Relaxed crystal structures

WOBr4 (I4), relaxed in r2SCAN+D4:
{"group": "I4", "cell": {"a": 9.137, "c": 3.866}, "sites": [["W", "2a", 0, 0, 0], ["O", "2a", 0, 0, 0.4526], ["Br", "8c", 0.0697, 0.7417, 0.9352]]}

AlWO4 (C2/m), relaxed in r2SCAN+D4:
{"group": "C2/m", "cell": {"a": 9.094, "b": 5.711, "c": 4.551, "beta": 92.28}, "sites": [["W", "4g", 0, 0.7279, 0], ["Al", "4i", 0.2395, 0, 0.511], ["O", "8j", 0.1504, 0.2538, 0.3021], ["O", "4i", 0.3849, 0, 0.2229], ["O", "4i", 0.0979, 0, 0.7998]]}

WSeBr4 (I4), relaxed in r2SCAN+D4:
{"group": "I4", "cell": {"a": 8.058, "c": 5.99}, "sites": [["W", "2a", 0, 0, 0], ["Se", "2a", 0, 0, 0.3695], ["Br", "8c", 0.0795, 0.7163, 0.9007]]}

WMoSe4 (Pmma), relaxed in r2SCAN+D4:
{"group": "Pmma", "cell": {"a": 13.175, "b": 3.318, "c": 5.747}, "sites": [["W", "2e", 0.25, 0, 0.3345], ["Mo", "2f", 0.25, 0.5, 0.8321], ["Se", "4i", 0.1242, 0, 0.6663], ["Se", "4j", 0.1245, 0.5, 0.1669]]}

WMoSe4 (Pmm2), relaxed in r2SCAN+D4:
{"group": "Pmm2", "cell": {"a": 7.192, "b": 3.317, "c": 5.746}, "sites": [["W", "1a", 0, 0, 0.3345], ["Mo", "1b", 0, 0.5, 0.8322], ["Se", "2e", 0.2305, 0, 0.6663], ["Se", "2f", 0.2299, 0.5, 0.1669]]}

GeWO4 (C2/c), relaxed in r2SCAN+D4:
{"group": "C2/c", "cell": {"a": 11.775, "b": 4.888, "c": 5.433, "beta": 102.95}, "sites": [["W", "4c", 0.25, 0.25, 0], ["Ge", "4e", 0, 0.3217, 0.25], ["O", "8f", 0.2031, 0.0216, 0.708], ["O", "8f", 0.098, 0.4055, 0.9486]]}

GeWO4 (Cc), relaxed in r2SCAN+D4:
{"group": "Cc", "cell": {"a": 11.87, "b": 4.903, "c": 5.503, "beta": 104.39}, "sites": [["W", "4a", 0.25, 0.2526, 0.04], ["Ge", "4a", -0.0085, 0.3173, 0.3027], ["O", "4a", 0.2101, 0.0306, 0.7086], ["O", "4a", 0.805, 0.9754, 0.3047], ["O", "4a", 0.1063, 0.4031, 0.9412], ["O", "4a", 0.907, 0.5874, 0.0554]]}

WOI4 (I4/m), relaxed in r2SCAN+D4:
{"group": "I4/m", "cell": {"a": 9.987, "c": 3.795}, "sites": [["W", "2a", 0, 0, 0], ["O", "2b", 0, 0, 0.5], ["I", "8h", 0.0721, 0.2602, 0]]}
